Relaxed structures: P63/mmc PtSb(10-11) on Pa-3 MgSe2(100)

3 cells of PtSb(10-11) on 2 of MgSe2(100), with [01-1-1] along [011]; the film is strained by +3.2% and −2.3% in the plane and +0.1% along its normal. The learned potential PET-MAD placed the film on the substrate, for up to three pairs of terminations. DFT then relaxed up to 6 Å on each side of the interface, with the rest of the substrate held and the rest of the film rigid, and the same atoms of each slab alone.

The interface (24 Mg, 24 Pt, 24 Sb and 48 Se atoms), relaxed in r2SCAN+rVV10:
120
Lattice="6.4411 6.4411 0 -6.4411 6.4411 0 0 0 43.2" pbc="T T F"
Se -0.71 0.814 6.702
Se -2.513 4.031 6.697
Se 3.928 4.031 6.697
Se -0.71 7.255 6.702
Mg -0.119 3.251 7.628
Mg -3.104 6.468 7.628
Mg 3.337 6.468 7.628
Mg -0.119 9.692 7.628
Se 2.534 2.607 8.019
Se -5.755 5.831 8.021
Se 0.686 5.831 8.021
Se 2.534 9.049 8.019
Se -0.709 2.509 10.052
Se -2.512 5.727 10.054
Se 3.929 5.727 10.054
Se -0.709 8.95 10.052
Mg 3.185 3.2 10.645
Mg -6.407 6.424 10.648
Mg 0.034 6.424 10.648
Mg 3.185 9.642 10.645
Se 0.686 3.907 11.373
Se -3.907 7.127 11.373
Se 2.534 7.127 11.373
Se 0.686 10.348 11.373
Se -0.686 0.686 13.221
Se -2.534 3.907 13.221
Se 3.907 3.907 13.221
Se -0.686 7.127 13.221
Mg 0 3.22 13.907
Mg -3.22 6.441 13.907
Mg 3.22 6.441 13.907
Mg 0 9.662 13.907
Se 2.534 2.534 14.593
Se -5.755 5.755 14.593
Se 0.686 5.755 14.593
Se 2.534 8.976 14.593
Se -0.686 2.534 16.441
Se -2.534 5.755 16.441
Se 3.907 5.755 16.441
Se -0.686 8.976 16.441
Mg 0 0 17.128
Mg -3.22 3.22 17.128
Mg 3.22 3.22 17.128
Mg 0 6.441 17.128
Se 0.686 3.907 17.814
Se -3.907 7.127 17.814
Se 2.534 7.127 17.814
Se 0.686 10.348 17.814
Se -0.658 7.136 19.633
Se -0.652 0.695 19.7
Se -2.49 3.914 19.66
Se -2.542 10.323 19.657
Mg 3.257 6.409 20.293
Mg -3.194 6.507 20.339
Mg 0.06 3.206 20.383
Mg -0.042 9.654 20.392
Se -5.703 5.735 21.031
Se 0.719 5.764 21.004
Se 2.547 8.97 20.994
Se 2.564 2.568 21.118
Se 4.034 5.696 22.839
Se -2.481 5.778 22.856
Se -0.677 9.059 22.936
Se -0.633 2.634 23.034
Mg -3.151 3.287 23.404
Mg 0.009 6.62 23.41
Mg 0.039 0.103 23.493
Se 2.643 7.169 24.1
Se -3.855 7.252 24.137
Se 0.756 4.157 24.293
Mg -2.82 9.86 24.296
Se 1.091 10.207 24.751
Pt -0.483 5.713 25.943
Pt -5.128 6.039 25.88
Pt 3.622 5.939 26.039
Sb -0.641 8.115 26.963
Pt -2.679 9.906 27.139
Sb 1.491 1.835 27.209
Sb 3.744 8.284 27.226
Sb -2.73 5.343 27.404
Pt 1.58 10.004 27.363
Pt -0.629 3.546 27.54
Sb -0.662 11.772 27.469
Sb 1.573 5.242 27.566
Pt -2.775 7.691 28.787
Pt 1.519 7.672 28.784
Pt -0.626 1.268 28.989
Sb -2.742 10.047 30.095
Sb 1.558 10.089 30.067
Sb -0.612 3.694 30.184
Pt -0.606 11.758 30.209
Pt -2.728 5.392 30.279
Pt 1.584 5.404 30.342
Sb -0.605 7.181 30.516
Sb -4.889 7.12 30.578
Sb 3.67 7.154 30.579
Pt -2.761 3.146 31.836
Pt 1.533 3.146 31.836
Pt -0.614 9.587 31.836
Sb -2.763 5.521 33.169
Sb 1.532 5.521 33.169
Sb -0.616 11.962 33.169
Pt -4.907 7.287 33.364
Pt -0.613 7.287 33.364
Pt 3.681 7.287 33.364
Sb -0.615 2.589 33.518
Sb -2.762 9.03 33.518
Sb 1.532 9.03 33.518
Pt -4.914 4.978 34.866
Pt -0.62 4.978 34.866
Pt 3.674 4.978 34.866
Pt -0.622 2.518 36.129
Sb -4.915 7.397 36.15
Sb -0.621 7.397 36.15
Sb 3.673 7.397 36.15
Pt -2.769 8.96 36.129
Pt 1.525 8.96 36.129
Sb -2.766 4.246 36.53
Sb 1.528 4.246 36.53
Sb -0.619 10.687 36.53

The strained slab of P63/mmc PtSb(10-11) alone (24 Pt and 24 Sb atoms), relaxed in r2SCAN+rVV10:
48
Lattice="6.4411 6.4411 0 -6.4411 6.4411 0 0 0 24" pbc="T T F"
Pt -4.69 5.978 6.833
Pt -0.396 5.978 6.833
Pt 3.898 5.978 6.834
Sb 1.76 1.965 7.51
Sb -0.386 8.407 7.51
Sb 3.908 8.407 7.51
Pt -0.358 3.514 7.993
Sb -2.542 5.264 8.022
Sb 1.753 5.263 8.022
Pt -2.505 9.954 7.992
Pt 1.79 9.955 7.993
Sb -0.394 11.705 8.022
Pt -0.614 1.222 9.44
Pt -2.762 7.663 9.44
Pt 1.532 7.663 9.44
Sb -0.536 3.594 10.677
Sb -2.683 10.035 10.677
Sb 1.611 10.035 10.677
Pt -2.666 5.29 10.765
Pt 1.628 5.29 10.766
Pt -0.519 11.731 10.765
Sb -4.863 7.109 11.066
Sb -0.569 7.109 11.066
Sb 3.725 7.109 11.066
Pt -2.721 3.103 12.364
Pt 1.573 3.103 12.364
Pt -0.574 9.545 12.364
Sb -2.723 5.479 13.697
Sb 1.571 5.479 13.697
Sb -0.576 11.92 13.697
Pt -4.868 7.245 13.892
Pt -0.574 7.245 13.892
Pt 3.72 7.245 13.892
Sb -0.575 2.547 14.046
Sb -2.722 8.988 14.046
Sb 1.572 8.988 14.046
Pt -4.875 4.936 15.394
Pt -0.581 4.936 15.394
Pt 3.713 4.936 15.394
Pt -0.583 2.476 16.657
Sb -4.875 7.355 16.678
Sb -0.581 7.355 16.678
Sb 3.713 7.355 16.678
Pt -2.73 8.917 16.657
Pt 1.565 8.917 16.657
Sb -2.726 4.204 17.058
Sb 1.568 4.204 17.058
Sb -0.579 10.645 17.058

The interface (24 Mg, 24 Pt, 24 Sb and 48 Se atoms), relaxed in r2SCAN+rVV10:
120
Lattice="6.4411 6.4411 0 -6.4411 6.4411 0 0 0 43.2" pbc="T T F"
Se -0.71 0.814 6.642
Se -2.513 4.031 6.637
Se 3.928 4.031 6.637
Se -0.71 7.255 6.642
Mg -0.119 3.251 7.568
Mg -3.104 6.468 7.568
Mg 3.337 6.468 7.568
Mg -0.119 9.692 7.568
Se 2.534 2.607 7.959
Se -5.755 5.831 7.962
Se 0.686 5.831 7.962
Se 2.534 9.049 7.959
Se -0.709 2.509 9.992
Se -2.512 5.727 9.994
Se 3.929 5.727 9.994
Se -0.709 8.95 9.992
Mg 3.185 3.2 10.585
Mg -6.407 6.424 10.588
Mg 0.034 6.424 10.588
Mg 3.185 9.642 10.585
Se 0.686 3.907 11.313
Se -3.907 7.127 11.313
Se 2.534 7.127 11.313
Se 0.686 10.348 11.313
Se -0.686 0.686 13.161
Se -2.534 3.907 13.161
Se 3.907 3.907 13.161
Se -0.686 7.127 13.161
Mg 0 3.22 13.847
Mg -3.22 6.441 13.847
Mg 3.22 6.441 13.847
Mg 0 9.662 13.847
Se 2.534 2.534 14.533
Se -5.755 5.755 14.533
Se 0.686 5.755 14.533
Se 2.534 8.976 14.533
Se -0.686 2.534 16.381
Se -2.534 5.755 16.381
Se 3.907 5.755 16.381
Se -0.686 8.976 16.381
Mg 0 0 17.068
Mg -3.22 3.22 17.068
Mg 3.22 3.22 17.068
Mg 0 6.441 17.068
Se 0.686 3.907 17.754
Se -3.907 7.127 17.754
Se 2.534 7.127 17.754
Se 0.686 10.348 17.754
Se -2.545 3.91 19.578
Se 3.891 3.903 19.598
Se -0.679 7.11 19.645
Se 5.721 7.136 19.55
Mg -0.008 3.244 20.284
Mg -3.199 6.447 20.273
Mg 3.187 6.414 20.296
Mg -0.043 9.641 20.277
Se 0.688 12.175 20.847
Se 2.493 8.977 20.919
Se 2.52 2.531 20.976
Se 0.664 5.768 21.086
Se -0.79 2.529 22.728
Se 3.827 5.717 22.843
Se -2.504 5.772 22.831
Se -0.653 8.987 22.91
Mg 6.339 6.515 23.202
Mg -3.256 3.264 23.358
Mg -3.192 9.613 23.486
Mg -0.024 6.454 23.865
Se -4.029 7.157 24.044
Se 2.545 7.24 24.222
Se 0.661 10.6 24.173
Se 0.708 3.665 24.398
Sb 4.846 6.936 26.329
Sb -1.781 4.778 26.407
Sb -1.776 9.016 26.398
Pt -0.024 6.891 26.748
Pt 0.164 11.009 26.687
Pt 0.165 2.736 26.758
Sb 1.74 4.923 26.879
Sb -4.802 6.857 26.934
Sb 1.699 8.874 26.945
Pt 4.161 4.876 28.03
Pt -2.294 2.507 28.059
Pt -2.412 6.907 28.097
Sb 0.126 2.605 29.392
Sb 0.1 11.169 29.359
Sb 0.048 6.89 29.452
Pt 1.888 4.752 29.646
Pt -4.609 6.849 29.691
Pt 1.872 8.989 29.659
Sb -2.817 4.707 29.772
Sb 3.627 6.886 29.816
Sb -2.824 9.068 29.774
Pt -0.447 0.476 31.107
Pt -0.44 4.726 31.07
Pt -0.447 9.073 31.069
Sb 2.015 4.755 32.422
Sb -4.426 6.902 32.422
Sb 2.015 9.05 32.422
Pt -2.671 4.754 32.651
Pt 3.77 6.901 32.651
Pt -2.671 9.048 32.651
Sb -0.921 2.606 32.822
Sb -0.921 6.9 32.822
Sb -0.921 11.194 32.822
Pt 1.454 2.608 34.111
Pt 1.454 6.903 34.111
Pt 1.454 11.197 34.111
Sb -2.552 4.743 35.406
Sb 3.889 6.89 35.406
Sb -2.552 9.037 35.406
Pt -0.826 2.591 35.566
Pt -0.826 6.885 35.566
Pt -0.826 11.18 35.566
Sb 0.731 4.741 35.991
Sb -5.71 6.888 35.991
Sb 0.731 9.035 35.991
Pt 3.155 4.74 36.637
Pt -3.286 6.887 36.637
Pt 3.155 9.034 36.637

The strained slab of P63/mmc PtSb(10-11) alone (24 Pt and 24 Sb atoms), relaxed in r2SCAN+rVV10:
48
Lattice="6.4411 6.4411 0 -6.4411 6.4411 0 0 0 24" pbc="T T F"
Sb -1.588 4.732 6.857
Sb 4.853 6.879 6.857
Sb -1.588 9.026 6.857
Sb 1.679 4.733 7.239
Sb -4.762 6.88 7.239
Sb 1.679 9.027 7.239
Pt 0.101 2.586 7.37
Pt 0.101 6.88 7.37
Pt 0.101 11.174 7.37
Pt -2.378 2.584 8.549
Pt 4.063 4.731 8.549
Pt -2.378 6.878 8.549
Sb -0.003 2.585 9.961
Pt 1.742 4.733 10.03
Pt -4.699 6.88 10.03
Sb -0.003 6.879 9.961
Pt 1.742 9.027 10.03
Sb -0.003 11.173 9.961
Sb -2.906 4.732 10.227
Sb 3.535 6.879 10.227
Sb -2.906 9.026 10.227
Pt -0.506 4.731 11.609
Pt 5.935 6.878 11.609
Pt -0.506 9.025 11.609
Sb 1.916 4.733 12.887
Sb -4.525 6.88 12.887
Sb 1.916 9.027 12.887
Pt -2.769 4.731 13.116
Pt 3.672 6.878 13.116
Pt -2.769 9.026 13.116
Sb -1.02 2.584 13.287
Sb -1.02 6.878 13.287
Sb -1.02 11.172 13.287
Pt 1.356 2.586 14.576
Pt 1.356 6.88 14.576
Pt 1.356 11.174 14.576
Sb -2.65 4.721 15.871
Sb 3.791 6.868 15.871
Sb -2.65 9.015 15.871
Pt -0.924 2.569 16.032
Pt -0.924 6.863 16.032
Pt -0.924 11.157 16.032
Sb 0.632 4.718 16.456
Sb -5.809 6.865 16.456
Sb 0.632 9.012 16.456
Pt 3.057 4.718 17.102
Pt -3.384 6.865 17.102
Pt 3.057 9.012 17.102
